Relaxed surfaces of Li11S16Sb3TaCs (P21)

Miller indices refer to the conventional cell with roughly a = 7.9 Å, b = 6.4 Å, c = 29.7 Å, beta = 94.0°. A slab's termination, or an adsorbate's site, needn't be the most stable one. Unless it was free, the lattice is the bulk crystal's, which may come from another functional.

A (012) slab (8 Cs, 88 Li, 128 S, 24 Sb and 8 Ta atoms), relaxed in r2SCAN+rVV10 with the first 90 atoms held:
256
Lattice="15.7968 0 0 -2.0762 32.2557 0 0 0 28.2481" pbc="T T F"
S -0.101 24.898 12.128
S 7.797 24.898 12.128
S 0.063 1.175 12.235
S 3.89 1.177 12.236
S 7.961 1.175 12.235
S 11.788 1.177 12.236
Li 3.919 3.602 12.449
Li 11.818 3.602 12.449
Li 0.031 3.601 12.451
Li 7.93 3.601 12.451
Sb 5.966 12.072 12.629
Sb 13.865 12.072 12.629
Cs 5.688 19.168 12.587
Cs 13.586 19.168 12.587
Li 1.957 12.131 12.68
Li 9.856 12.131 12.68
S -0.039 10.721 12.899
S 7.86 10.721 12.899
S 4.031 10.768 12.907
S 11.93 10.768 12.907
Li 1.85 21.486 12.888
Li 9.748 21.486 12.888
Sb 3.847 29.291 13.086
Sb 11.745 29.291 13.086
Li -0.095 29.366 13.173
Li 7.803 29.366 13.173
S 1.94 27.952 13.349
S 9.839 27.952 13.349
S 5.762 27.967 13.357
S 13.661 27.967 13.357
Li 3.972 14.758 13.465
Li 11.871 14.758 13.465
S 5.923 4.19 13.622
S 13.822 4.19 13.622
S 1.977 4.39 13.649
S 9.875 4.39 13.649
Li 5.917 6.612 13.794
Li 13.815 6.612 13.794
Sb 1.975 6.727 13.79
Sb 9.874 6.727 13.79
S -0.18 21.614 14.068
S 7.718 21.614 14.068
S 6.002 13.81 14.18
S 13.901 13.81 14.18
S 3.799 21.429 14.156
S 11.698 21.429 14.156
Sb -0.144 23.934 14.272
Li 3.865 23.857 14.264
Sb 7.754 23.934 14.272
Li 11.763 23.857 14.264
Li 3.979 0.152 14.445
Li 7.867 0.151 14.447
Li 11.878 0.152 14.445
Li 15.766 0.151 14.447
S 2.023 13.872 14.375
S 9.921 13.872 14.375
S 3.845 30.993 14.693
S 11.744 30.993 14.693
S -0.101 31.15 14.82
S 7.797 31.15 14.82
S 0.06 7.435 14.941
S 7.958 7.435 14.941
S 3.882 7.451 14.946
S 11.78 7.451 14.946
Cs 0.135 16.564 14.95
Cs 8.033 16.564 14.95
Li 0.065 9.864 15.193
Li 3.863 9.888 15.201
Li 7.963 9.864 15.193
Li 11.762 9.888 15.201
S 1.791 24.624 15.414
S 9.689 24.624 15.414
S 5.861 24.663 15.442
S 13.759 24.663 15.442
Li 1.839 27.051 15.615
Li 5.85 27.086 15.624
Li 9.738 27.051 15.615
Li 13.748 27.086 15.624
Sb 5.921 3.295 15.792
Sb 13.82 3.295 15.792
Li 1.974 3.375 15.883
Li 9.873 3.375 15.883
S -0.063 1.969 16.068
S 4.009 1.967 16.067
S 7.835 1.969 16.068
S 11.907 1.967 16.067
S 5.696 19.122 16.16
S 13.594 19.122 16.16
Ta 3.824 20.412 16.173
Ta 11.722 20.412 16.173
Sb 7.759 26.324 8.096
S 3.339 23.613 8.23
S 11.611 23.628 8.199
S 7.609 24.009 8.259
S 2.366 16.417 8.522
S 10.258 16.472 8.53
Li 0.817 2.82 8.625
Li 8.708 2.814 8.622
Cs 8.104 19.266 8.63
Cs 0.179 19.094 8.658
S 2.318 1.065 8.887
S 10.221 1.078 8.89
S 6.498 2.51 9.133
S 14.404 2.518 9.132
S 0.96 9.872 9.15
S 3.021 9.902 9.191
S 8.857 9.892 9.156
S 10.916 9.924 9.199
Sb -0.071 25.544 9.154
Li 3.927 25.682 9.216
Li 11.606 25.719 9.279
Sb 5.424 6.039 9.515
Sb 13.327 6.044 9.518
S 13.834 26.912 9.458
S 1.767 26.959 9.493
S 5.834 27.049 9.489
Li 4.157 2.434 9.586
Li 12.061 2.43 9.603
S 9.652 27.011 9.552
Li 0.241 12.067 9.704
Li 8.142 12.089 9.701
Li 3.697 12.113 9.764
Li 11.588 12.139 9.763
S 7.164 4.227 10.137
S 15.07 4.233 10.139
Li 5.838 29.238 10.113
Li 9.716 29.215 10.134
S 3.593 4.6 10.18
S 11.501 4.603 10.183
S 5.631 21.537 10.213
S 13.669 21.517 10.246
Ta 3.701 22.714 10.223
Ta 11.74 22.744 10.216
Li 13.777 29.128 10.286
Li 1.791 29.191 10.264
Li 1.597 5.737 10.441
S 5.937 12.921 10.428
S 13.837 12.921 10.428
Li 7.736 23.041 10.4
Li 9.501 5.727 10.455
S 1.928 13.439 10.624
S 9.822 13.469 10.622
Ta 2.094 15.745 10.596
Ta 9.987 15.778 10.597
S 1.844 21.376 10.628
S 9.86 21.464 10.573
S 3.812 30.235 10.908
S 11.764 30.215 10.9
S -0.126 30.319 10.998
S 7.775 30.315 10.981
Sb 1.976 0.402 11.101
Li 5.998 0.444 11.096
Sb 9.874 0.389 11.099
Li 13.893 0.424 11.105
Li 6.133 15.298 11.149
Li -0.221 22.594 11.079
Li -0.074 8.921 11.176
Li 7.823 8.923 11.173
Li 11.827 8.922 11.249
Li 14.021 15.288 11.169
Li 3.931 8.919 11.25
S 5.877 7.41 11.395
S 13.775 7.416 11.398
S 0.175 16.728 11.414
S 8.07 16.756 11.422
S 1.907 7.691 11.662
S 9.804 7.691 11.661
Li 5.766 26.074 11.671
Li 9.83 26.058 11.721
S 3.98 16.358 11.792
S 11.876 16.372 11.802
S 3.852 24.461 11.769
S 11.759 24.493 11.768
Li 2.06 26.031 11.835
Li 13.558 26.052 11.82
Li 7.697 20.64 16.216
S 5.901 10.391 16.354
S 13.797 10.394 16.354
Li 6.249 12.829 16.535
Li 14.146 12.832 16.538
Ta 2.026 13.218 16.533
Ta 9.927 13.222 16.534
Li -0.229 20.636 16.523
S 2.029 10.91 16.652
S 9.93 10.914 16.656
S 1.936 19.23 16.66
S 9.769 19.351 16.775
S 11.699 27.438 16.83
S 3.801 27.468 16.824
S 7.793 27.843 16.803
S -0.109 27.851 16.803
Li 11.669 29.948 17.013
Li 3.779 29.972 17.006
Sb -0.136 30.217 17.008
Sb 7.765 30.209 17.007
Li 3.891 6.331 17.147
Li 11.79 6.331 17.147
Li 0.034 6.367 17.179
Li 7.933 6.367 17.179
S 5.914 5.04 17.334
S 13.813 5.039 17.334
Li 10.113 23.506 17.353
S 1.955 5.049 17.524
S 9.853 5.048 17.525
S 3.965 13.923 17.474
S 11.863 13.934 17.477
S 0.217 14.169 17.512
S 8.115 14.171 17.511
Li 2.461 23.695 17.491
Li 5.959 23.601 17.703
S 11.947 21.994 17.807
Li 13.593 23.806 17.756
S 4.027 21.933 17.88
Li 4.144 11.603 18.029
Li 12.042 11.611 18.032
S 0.183 23.32 18.079
S 1.767 30.849 18.186
S 5.839 30.832 18.151
S 9.668 30.844 18.183
S 13.733 30.83 18.151
Li 0.066 1.018 18.313
Li 3.832 1.035 18.315
Li 7.97 1.016 18.312
Li 11.731 1.028 18.312
Li 1.966 9.185 18.45
Li 9.864 9.188 18.453
S 8.177 22.789 18.483
Sb 5.95 9.387 18.58
Sb 13.844 9.388 18.579
Li 2.066 20.724 18.588
Li 9.866 21.068 18.563
Cs 5.742 16.47 18.71
Cs 13.654 16.494 18.728
Li 7.267 26.343 18.656
S 4.047 8.041 18.803
S 11.943 8.04 18.803
Li -0.75 26.545 18.756
S -0.069 8.063 18.911
S 7.832 8.06 18.914
Sb 11.105 26.463 18.927
S -0.082 21.521 19.034
Sb 3.378 26.586 18.992
S 9.007 24.632 19.186
S 1.098 24.873 19.203
S 5.236 25.226 19.377
Li 5.909 3.832 19.483
Li 13.807 3.83 19.483
S 13.079 25.341 19.497
Sb 1.957 4.13 19.782
Sb 9.856 4.125 19.78
S 5.67 11.289 19.833
S 13.568 11.289 19.834
S 0.062 2.683 19.958
S 3.857 2.692 19.964
S 7.959 2.682 19.958
S 11.755 2.687 19.962

A (110) slab (6 Cs, 66 Li, 96 S, 18 Sb and 6 Ta atoms), relaxed in r2SCAN+rVV10 with the first 81 atoms held:
192
Lattice="10.1686 0 0 -1.6127 29.6323 0 0 0 31.2261" pbc="T T F"
Li 1.951 5.706 12.448
Li 6.968 8.15 12.548
S -0.172 24.026 12.529
S 4.91 28.592 12.732
S 1.436 1.207 12.83
Li 1.838 18.406 12.947
S 6.52 5.788 13.026
Li 6.97 20.586 13.097
S 1.442 7.972 13.16
Cs 1.853 14.154 13.201
S 6.577 12.676 13.253
Li 1.87 25.204 13.304
Li 6.949 27.343 13.394
Li 3.477 2.391 13.601
S 6.375 18.289 13.626
Li 8.556 4.53 13.691
S 1.351 20.665 13.733
Li 3.472 9.149 13.878
S 6.436 25.033 13.913
Li 8.618 11.329 14.01
S 1.359 27.465 14.025
S 8.055 2.213 14.217
S 2.976 4.646 14.331
Cs 8.183 15.559 14.275
Li 3.471 21.585 14.431
S 8.047 9.014 14.527
Li 8.534 24.031 14.474
S 2.978 11.387 14.691
S 3.059 17.015 14.715
Li 3.447 28.443 14.675
Li -0.025 1.182 14.782
Li 5.063 5.63 14.977
Li 5.24 11.824 15.017
S 8.041 21.711 14.996
Li -0.018 8.01 15.129
S 2.995 23.896 15.092
S 8.073 28.477 15.295
S 4.599 1.092 15.391
Ta 4.973 18.079 15.385
Sb -0.163 20.552 15.529
S 9.685 5.659 15.591
S 4.61 7.906 15.714
S -0.231 12.665 15.694
Sb 4.963 24.993 15.741
Sb -0.118 27.344 15.845
Sb 6.575 2.174 16.039
S -0.653 18.32 15.978
Sb 1.492 4.525 16.146
S 4.483 20.172 16.168
Sb 6.6 8.965 16.38
Ta 1.539 11.442 16.431
Li 1.574 17.713 16.428
S -0.621 25.119 16.368
S 4.459 27.164 16.457
S 0.99 2.3 16.67
S 6.072 4.344 16.756
Li 6.42 21.505 16.824
S 6.112 16.822 16.899
Li 1.382 23.887 16.922
S 0.966 9.291 16.959
S 6.166 11.147 17.069
Li 6.465 28.335 17.123
Li 2.996 1.074 17.227
Li 8.086 5.486 17.418
S 0.853 21.558 17.394
Li 2.934 7.93 17.518
S 5.963 23.806 17.498
S 0.877 28.373 17.702
S 7.571 0.988 17.799
Li 7.973 18.187 17.917
S 2.486 5.569 17.996
S 7.577 7.753 18.129
Li 2.937 20.366 18.066
S 2.544 12.456 18.222
Cs 7.988 13.934 18.171
Li 8.005 24.985 18.273
Li 2.915 27.123 18.364
Li 9.612 2.172 18.57
S 2.341 18.069 18.596
Li 4.523 4.31 18.661
S 7.486 20.445 18.703
Cs 7.9 14.798 7.663
S -0.489 17.74 8.384
S 5.899 7.159 8.491
S 0.467 13.285 8.727
S 4.906 22.053 8.764
S 0.061 25.225 8.944
S 5.128 27.378 9.05
S 1.587 2.345 9.203
Cs 2.39 15.954 9.152
Li 4.879 24.666 9.249
S 6.629 5.43 9.302
Li 6.653 2.767 9.508
S 1.779 9.277 9.459
Li 7.118 21.529 9.547
Li 0.06 27.472 9.467
Li 1.499 4.71 9.617
S 6.976 11.657 9.57
Li 1.95 11.771 9.603
Li 6.871 9.246 9.73
Li 3.905 8.322 10.027
S 1.512 21.729 10.079
Li 9.202 12.278 10.169
S 6.927 23.891 10.232
S 8.345 1.324 10.448
Li 1.508 24.014 10.425
Li 6.665 28.544 10.411
S 3.186 6.084 10.52
S 7.098 16.422 10.548
Ta 8.881 17.805 10.453
Sb 3.686 21.045 10.508
S 1.826 28.656 10.453
Li 3.172 1.345 10.66
S 3.663 18.744 10.713
S 8.672 8.111 10.769
S 3.812 12.852 10.774
Sb -1.34 25.107 10.798
Sb 3.801 27.473 10.937
S 8.138 19.992 11.011
Sb 0.226 2.283 11.089
Li 8.21 5.91 11.088
Sb 5.125 4.954 11.257
Li 5.941 18.374 11.292
S 5.048 2.528 11.364
Sb 0.5 9.202 11.401
Ta 5.622 11.706 11.396
S 3.396 25.203 11.398
S 8.484 27.424 11.356
S -0.092 4.557 11.636
S 5.09 9.468 11.79
Li -0.041 21.284 11.841
S 0.262 16.978 11.912
S 0.03 11.342 12.132
Li 5.401 23.971 12.125
Li 0.219 28.495 12.316
Li 6.858 1.327 12.421
S 4.788 21.773 12.484
Li 4.332 10.905 18.553
Li 9.609 8.724 18.772
S 2.356 24.745 18.918
S 9.23 11.026 19.009
S 7.472 27.216 18.959
S 3.974 1.982 19.118
S 9.173 4.424 19.226
Li -0.614 21.446 19.24
Li 1.458 10.713 19.508
Li 4.463 23.818 19.514
S 3.76 8.968 19.686
Li 6.06 1.089 19.827
Cs 4.161 15.224 19.751
S 9.132 16.827 19.834
Li -0.663 28.195 19.77
Li 1.091 5.249 20.1
S 4.026 21.279 20.116
S -1.118 23.697 20.054
S 4.018 28.36 20.06
S 0.474 0.883 20.309
Li 6.076 8.041 20.262
Ta 0.849 17.979 20.329
S 0.544 7.545 20.52
S 5.692 5.537 20.552
Li 3.675 18.643 20.707
Sb 6.205 20.519 20.674
Sb 0.887 24.8 20.77
Sb 5.95 27.22 20.801
Sb 2.504 1.88 21.006
Sb 7.724 4.451 21.107
S 0.24 20.06 21.127
Ta 9.048 11.025 21.249
S 5.908 18.313 21.39
S 5.27 25.052 21.378
S 0.435 26.922 21.537
Sb 2.324 8.636 21.649
Li 8.269 18.197 21.615
S 6.957 2.304 21.706
S 8.242 13.025 21.712
Li 7.285 24.024 21.712
S 2.352 4.069 21.753
S 7.556 9.399 21.832
Li 2.259 21.422 21.75
S 2.07 17.066 21.939
Li 2.452 28.237 21.869
Li 8.892 0.847 22.039
Li 4.788 3.713 22.032
S 1.198 10.888 21.951
Li -0.665 22.168 22.036
Li 8.991 7.541 22.179
S 7.09 21.698 22.461
S 1.406 23.423 22.585
S 6.856 28.206 22.645
S 3.514 0.74 22.718
S 8.688 5.353 22.969

A (010) slab (4 Cs, 44 Li, 64 S, 12 Sb and 4 Ta atoms), relaxed in r2SCAN+rVV10 with the first 42 atoms held:
128
Lattice="7.8984 0 0 -2.0762 29.6034 0 0 0 29.1525" pbc="T T F"
Li 1.85 17.775 13.408
Ta 1.999 11.51 13.647
Li 0.031 1.187 13.704
Li 3.919 1.187 13.703
Li 5.917 4.483 13.742
Sb 1.975 4.587 13.692
Li 0.065 8.023 13.735
Li 3.863 8.049 13.732
Li 5.977 11.29 13.718
Li 3.865 20.497 13.73
Sb -0.144 20.571 13.706
Li 1.839 23.964 13.701
Li 5.85 24 13.696
Li 3.848 27.261 13.742
Sb -0.099 27.37 13.691
S 0.126 12.699 14.148
Cs 5.688 15.527 14.053
S 3.878 12.602 14.369
S -0.18 18.361 14.44
S 5.923 2.192 14.546
S 1.977 2.387 14.491
S 0.06 5.695 14.467
S 3.882 5.711 14.466
S 1.945 9.384 14.491
S 1.791 21.658 14.48
S 5.861 21.705 14.491
S 3.84 24.976 14.547
S -0.099 25.171 14.49
S 1.813 28.48 14.47
S 5.885 28.478 14.47
S 5.923 8.999 14.558
S 3.799 18.226 14.594
Li 3.972 11.829 16.61
Ta 3.824 18.094 16.849
Sb 5.921 2.233 16.893
Li -0.028 5.603 16.898
Li 3.983 5.639 16.903
Sb 5.966 9.032 16.909
Li -0.155 18.313 16.92
Sb 3.847 25.017 16.895
Li 1.903 28.417 16.905
Li 5.791 28.417 16.907
S 3.374 18.086 8.32
Sb 5.919 2.261 10.199
Sb 5.936 9.222 10.242
Cs 0.057 14.043 10.158
Sb 3.835 24.956 10.196
Ta 3.687 17.887 10.463
S 5.623 16.707 10.857
Li 2.014 21.502 10.91
Li 1.973 2.261 11.04
Li 5.603 21.516 11.015
Li -0.105 24.938 11.048
Li 2.013 28.465 11.049
Li -0.136 5.768 11.133
Li 4.102 5.795 11.107
Li -0.274 18.016 11.071
Li 5.674 28.464 11.109
S 4.043 1.168 11.289
S 7.797 1.177 11.296
S -0.11 8.071 11.323
S 4.083 8.098 11.347
Li 1.982 9.147 11.341
S 6.142 11.362 11.334
S 1.84 16.767 11.34
S 1.974 23.838 11.282
S 5.704 23.858 11.286
S -0.099 27.359 11.35
S 5.92 4.371 11.356
S 1.991 4.648 11.351
S 2.107 11.512 11.379
S 3.8 20.053 11.367
S -0.135 20.491 11.363
S 3.836 27.075 11.365
Li 4.183 12.399 11.795
Li 1.852 21.375 16.929
Li 5.617 21.434 16.881
Li 1.828 2.463 17.02
Li -0.278 25.198 17.003
Cs 0.091 14.098 17.313
S 5.65 16.892 17.407
S 5.719 23.786 17.549
S 7.81 1.082 17.615
S -0.077 7.823 17.614
S 5.995 11.23 17.634
S 1.979 17.025 17.611
S 5.905 4.43 17.661
S 3.824 27.193 17.713
S -0.243 20.645 17.753
S -0.154 27.395 17.821
S 1.925 4.646 17.859
S 2.025 11.473 17.861
S 3.744 20.187 17.858
S 4.094 1.179 18.098
S 2.048 23.877 18.082
S 4.186 7.968 18.228
Li 1.842 9.156 18.191
Li 1.842 18.748 19.339
S 4.943 1.698 19.923
Li 3.469 21.553 19.879
Li 5.471 23.715 19.911
S 2.975 24.24 19.917
Li 7.328 0.904 19.97
Li -0.478 7.719 20.005
S 5.06 8.497 20.031
Li 5.426 4.291 20.095
Li 5.547 11.114 20.066
Ta 1.722 11.478 20.132
Sb -0.533 20.376 20.121
Sb 1.541 4.397 20.23
Li 3.448 26.988 20.156
Sb -0.481 27.193 20.201
S -0.318 18.099 20.399
S -0.142 12.698 20.558
S 1.363 9.256 20.652
Cs 5.329 15.332 20.747
S 1.22 2.182 20.901
S 7.497 5.5 20.881
S -0.775 24.989 20.923
S 5.471 28.278 20.865
S 5.579 21.548 21.032
S 3.598 12.307 21.074
S 1.443 21.174 21.102
Li 3.098 0.808 21.178
S 3.451 5.315 21.196
Li 3.078 7.677 21.199
Li 1.038 23.533 21.195
S 1.455 28.059 21.151

A (010) slab (6 Cs, 66 Li, 96 S, 18 Sb and 6 Ta atoms), relaxed in r2SCAN+rVV10 with the first 45 atoms held:
192
Lattice="7.8984 0 0 -2.0762 29.6034 0 0 0 35.557" pbc="T T F"
Li 3.972 11.829 16.61
Ta 3.824 18.094 16.849
Sb 5.921 2.233 16.893
Li 1.974 2.343 16.945
Li -0.028 5.603 16.898
Li 3.983 5.639 16.903
Sb 5.966 9.032 16.909
Li 1.957 9.106 16.932
Li -0.155 18.313 16.92
Li 1.959 21.554 16.934
Li 5.757 21.58 16.937
Sb 3.847 25.017 16.895
Li -0.095 25.12 16.945
Li 1.903 28.417 16.905
Li 5.791 28.417 16.907
Cs 0.135 14.076 17.255
S 5.696 16.905 17.35
S 6.002 11.243 17.642
S 1.944 17.002 17.572
S -0.063 1.126 17.672
S 4.009 1.123 17.672
S 5.921 4.433 17.692
S 1.982 4.628 17.75
S -0.039 7.899 17.693
S 4.031 7.946 17.682
S 3.877 20.219 17.693
S 1.94 23.892 17.668
S 5.762 23.909 17.67
S 3.845 27.217 17.693
S -0.101 27.411 17.748
S 2.023 11.378 17.797
S -0.101 20.604 17.76
Li 1.85 17.775 19.812
Li 0.031 1.187 20.109
Li 3.919 1.187 20.107
Sb 1.975 4.587 20.097
Li 0.065 8.023 20.139
Li 3.863 8.049 20.137
Li 5.977 11.29 20.123
Ta 1.999 11.51 20.052
Li 3.865 20.497 20.134
Sb -0.144 20.571 20.111
Li 1.839 23.964 20.105
Li 5.85 24 20.1
Sb -0.099 27.37 20.095
S 2.993 17.618 8.515
Cs 0.135 14.226 9.924
Sb 3.808 24.925 10.146
Sb 5.9 2.285 10.169
Sb 5.945 9.282 10.194
Ta 3.585 17.712 10.61
S 5.634 16.695 10.862
Li 1.932 21.44 10.896
Li 1.96 2.29 11.027
Li 5.565 21.422 10.97
Li -0.14 24.918 11.029
Li -0.143 5.764 11.062
Li 1.997 28.44 11.114
Li 5.652 28.442 11.112
S 4.028 1.17 11.242
S 7.784 1.174 11.231
Li 4.102 5.852 11.23
S -0.082 8.083 11.192
Li 1.98 9.225 11.239
S 1.94 23.79 11.212
S 5.678 23.781 11.194
S 6.235 11.411 11.297
S 2.047 11.622 11.342
S 3.725 19.965 11.254
S 5.913 4.384 11.359
S 1.985 4.682 11.368
S 4.096 8.192 11.352
Li -0.22 17.908 11.438
S -0.188 20.383 11.385
S 3.824 27.023 11.355
S -0.125 27.334 11.362
Li 4.217 12.315 11.796
S 1.899 16.574 11.762
Li 0.001 1.211 13.626
Li 3.917 1.212 13.635
Li -0.035 8.057 13.585
Ta 1.929 11.618 13.601
Li 3.799 20.441 13.624
Li 1.847 23.937 13.61
Li 5.79 23.96 13.59
Li 5.907 4.456 13.744
Sb 1.953 4.615 13.715
Li 3.821 8.147 13.728
Li 6.222 11.245 13.694
Sb -0.174 20.538 13.725
Li 3.829 27.2 13.737
Sb -0.12 27.33 13.71
Li 1.834 17.465 13.884
Cs 5.667 15.499 13.99
S 0.138 12.854 14.184
S 3.917 12.556 14.29
S 1.828 9.462 14.38
S 1.958 2.402 14.484
S 0.036 5.735 14.463
S 3.867 5.754 14.451
S -0.265 18.335 14.482
S 1.762 21.636 14.471
S 5.814 21.674 14.468
S -0.128 25.122 14.476
S 1.792 28.471 14.453
S 5.868 28.472 14.454
S 5.911 2.181 14.56
S 5.883 9 14.572
S 3.858 18.257 14.615
S 3.822 24.953 14.561
Li 5.867 4.555 20.117
Li 3.797 27.363 20.106
Cs 5.7 15.529 20.49
S 0.118 12.694 20.569
S 5.913 2.22 20.843
S 0.04 5.67 20.829
S 3.87 12.613 20.761
S 5.836 21.712 20.836
S 3.824 25.042 20.831
S 5.869 28.461 20.849
S 1.995 2.388 20.938
S 5.915 8.958 20.92
S 1.779 21.705 20.925
S -0.081 25.175 20.935
S 3.844 5.726 20.967
S 1.993 9.426 20.969
S -0.144 18.412 20.959
S 1.769 28.509 20.984
S 3.774 18.254 21.053
Li 3.764 11.367 22.79
Sb 4.039 25.113 23.141
Sb 6.126 2.343 23.158
Li 0.09 5.584 23.226
Sb 6.236 9.133 23.225
Li 5.59 21.448 23.215
Ta 3.759 18.062 23.307
Li 1.909 21.368 23.321
Li 5.87 28.409 23.262
Li 2.045 2.433 23.427
Li -0.072 25.144 23.415
Li 3.934 5.573 23.464
Li 1.843 28.335 23.479
Cs 0.153 14.084 23.745
Li -0.37 18.338 23.674
S 5.539 16.782 23.844
S 5.839 23.815 23.846
S 0.06 1.127 23.917
S 0.144 7.862 23.932
S 5.934 11.318 23.873
S 6.014 4.502 23.998
S 1.887 17.068 24.075
S -0.242 20.804 24.14
S 3.915 27.241 24.059
S -0.16 27.334 24.239
S 4.291 1.236 24.348
S 1.949 4.601 24.281
S 1.967 11.39 24.279
S 3.782 20.157 24.32
S 2.206 23.925 24.271
S 4.434 8.011 24.505
Li 2.068 9.087 24.658
Li 1.868 18.832 25.818
S 5.057 1.722 26.216
Li 5.51 23.786 26.218
S 3.016 24.247 26.168
Li 7.429 0.927 26.287
S 5.24 8.537 26.347
Li 3.488 21.626 26.274
Li -0.331 7.716 26.354
Li 5.598 11.132 26.375
Li 5.535 4.266 26.454
Ta 1.748 11.411 26.549
Sb -0.541 20.484 26.486
Li 3.509 26.983 26.51
S -0.415 18.181 26.617
Sb -0.453 27.191 26.618
Sb 1.61 4.385 26.656
S -0.149 12.581 26.991
S 1.514 9.176 27.089
Cs 5.402 15.273 27.202
S 5.505 28.309 27.243
S 1.293 2.172 27.326
S -0.329 5.505 27.273
S 3.629 12.303 27.418
S 5.601 21.662 27.434
S -0.757 24.995 27.354
Li 3.21 0.829 27.458
S 1.467 21.157 27.503
Li 1.087 23.548 27.468
S 1.514 28.07 27.498
S 3.559 5.294 27.557
Li 3.302 7.67 27.552

A (11-1) slab (6 Cs, 66 Li, 96 S, 18 Sb and 6 Ta atoms), relaxed in r2SCAN+rVV10 with the first 107 atoms held:
192
Lattice="10.1686 0 0 4.5223 29.8296 0 0 0 33.1241" pbc="T T F"
Li 8.086 5.871 12.524
Sb 11.098 25.437 12.556
Cs 4.149 15.891 12.683
S 7.577 8.224 12.847
S 9.194 17.4 12.875
S 10.594 27.697 12.901
Li 2.996 1.488 13.071
S 2.486 6.048 13.079
Li 4.584 11.676 13.127
Sb 5.972 21.023 13.088
S 5.514 25.666 13.154
Li 9.607 9.504 13.36
Ta 11.108 18.56 13.358
Li 12.6 28.963 13.363
S 7.571 1.499 13.649
S 9.113 11.846 13.788
S 10.618 20.754 13.781
Li 4.523 4.918 13.945
S 5.482 18.897 13.902
Li 7.517 24.544 13.906
S 7.012 29.097 13.928
S 4.014 9.479 14.022
Li 11.375 12.331 14.037
Li 9.612 2.795 14.212
Li 12.555 22.178 14.205
Li 7.709 18.374 14.447
S 12.098 24.56 14.487
S 9.111 5.14 14.556
S 5.904 13.273 14.565
S 4.021 2.722 14.85
Li 6.117 8.589 14.783
S 6.988 22.325 14.76
Li 9.05 27.975 14.788
Li 1.03 6.217 15.03
S 12.247 17.573 15.06
Li 3.971 25.851 15.055
S 10.745 8.585 15.377
S 13.629 28.201 15.389
Ta 7.674 12.191 15.495
Li 6.11 1.799 15.579
S 5.651 6.348 15.63
Li 9.072 21.262 15.621
S 8.537 25.783 15.685
Li 3.94 19.089 15.836
Sb 2.567 9.739 15.857
Li 5.548 29.273 15.868
S 0.565 1.812 16.194
S 2.133 12.006 16.173
S 3.452 21.446 16.235
Sb 7.627 5.323 16.366
S 7.101 10.158 16.374
Li 10.635 24.889 16.404
S 8.476 19.086 16.525
S 10.174 29.409 16.473
Sb 2.542 2.987 16.652
Cs 3.954 14.938 16.796
Li 5.573 22.47 16.77
S 2.038 5.246 16.998
S 5.096 24.859 17.036
S 8.679 13.489 17.092
Li 9.069 8.909 17.152
Sb 12.152 28.384 17.205
S 7.125 3.216 17.254
S 10.143 22.688 17.306
Li 4.053 6.482 17.46
Sb 7.064 26.048 17.493
Cs 10.284 16.502 17.62
S 3.543 8.836 17.784
S 5.16 18.012 17.811
S 6.56 28.308 17.838
Li 9.131 2.1 18.007
S 8.621 6.66 18.016
Sb 12.107 21.635 18.024
Li 10.719 12.287 18.064
S 11.649 26.278 18.091
Li 5.573 10.116 18.297
Ta 7.075 19.172 18.295
Li 8.567 29.574 18.3
S 3.537 2.11 18.586
S 5.079 12.458 18.725
S 6.585 21.366 18.718
S 11.617 19.508 18.839
Li 13.652 25.155 18.843
Li 10.658 5.53 18.882
S 13.147 29.708 18.864
S 10.149 10.09 18.959
Li 7.341 12.943 18.974
Li 5.578 3.406 19.149
Li 8.521 22.79 19.142
Li 3.675 18.985 19.384
S 8.064 25.171 19.424
S 5.077 5.751 19.493
S 12.039 13.885 19.502
Li 2.083 9.201 19.72
S 13.123 22.937 19.697
Li 5.017 28.586 19.725
S 10.156 3.334 19.787
Li 7.165 6.829 19.967
S 8.214 18.185 19.997
Li 10.106 26.462 19.992
S 6.712 9.196 20.314
S 9.595 28.812 20.326
Ta 3.64 12.802 20.432
Li 2.076 2.411 20.515
S 1.618 6.959 20.567
Li 5.038 21.874 20.557
S 4.504 26.395 20.622
S 2.555 11.356 8.633
S 7.572 8.889 9.173
Li 2.397 9.104 9.365
Li 7.853 11.202 9.521
S 2.703 4.492 9.559
S 9.594 12.796 9.589
S 7.748 2.161 9.841
Li 7.719 4.511 9.957
Li 4.065 12.267 10.151
Li 2.664 2.261 10.258
S 4.133 7.927 10.298
Ta 11.362 11.693 10.399
S 7.156 27.688 10.428
S 9.564 5.847 10.624
S 12.44 25.279 10.673
Li 12.082 27.641 10.722
Li 9.065 8.21 10.841
Li 4.243 5.72 10.88
Sb 6.133 9.191 11.034
S 6.057 11.723 11.064
S 4.48 1.079 11.223
S 10.991 9.572 11.242
S 7.413 21.049 11.24
Li 7.232 25.511 11.234
S 13.861 28.973 11.3
Li 9.328 1.432 11.417
Sb 1.344 4.822 11.416
S 12.289 18.496 11.446
Li 8.681 19.115 11.386
Sb 6.412 2.306 11.744
Li 12.315 20.782 11.721
S 6.068 4.641 11.942
S 2.441 12.909 11.924
Cs 7.987 14.363 12.018
S 9.104 24.276 12.033
Li 8.63 28.673 11.981
S 1.01 2.604 12.2
Li 3.877 24.4 12.188
Li 2.789 8.364 12.285
S 3.991 22.065 12.319
Sb 5.681 27.931 12.268
Li 8.87 22.103 12.843
Sb 8.72 10.384 20.848
S 6.729 2.395 21.022
S 9.599 22.135 21.043
Li 11.661 29.821 21.01
S 8.411 12.677 21.056
S 1.64 0.16 21.327
S 3.026 10.8 21.339
Sb 3.603 5.922 21.355
S 4.741 19.592 21.404
Li 9.587 19.709 21.459
Li 6.544 25.502 21.496
Sb 8.68 3.603 21.626
Li 11.68 23.011 21.789
Li 4.911 9.395 21.938
S 11.478 18.222 21.883
S 11.24 25.418 21.85
S 8.142 5.844 21.959
S 4.505 14.143 21.998
S 3.085 3.823 22.212
Sb 8.129 28.977 22.187
Li 10.104 7.195 22.281
S 6.097 23.185 22.279
Sb 13.203 26.587 22.478
Li 5.066 2.584 22.758
S 9.633 9.509 22.766
Cs 11.337 14.805 22.818
Cs 6.45 17.017 22.84
Ta 2.985 19.418 22.857
Sb 8.163 22.247 22.919
S 12.706 28.816 22.931
Li 10.135 0.402 23.047
S 4.546 7.255 22.979
S 7.63 26.898 23.108
S 9.572 2.692 23.539
S 12.555 21.55 23.596
Li 9.624 25.658 23.622
S 8.389 20.058 23.694
S 4.532 0.493 23.806
Li 4.209 23.203 23.86
S 3.9 25.54 24.335
S 3.638 18.154 24.56
S 9.155 23.486 24.61
Li 10.381 21.339 24.664
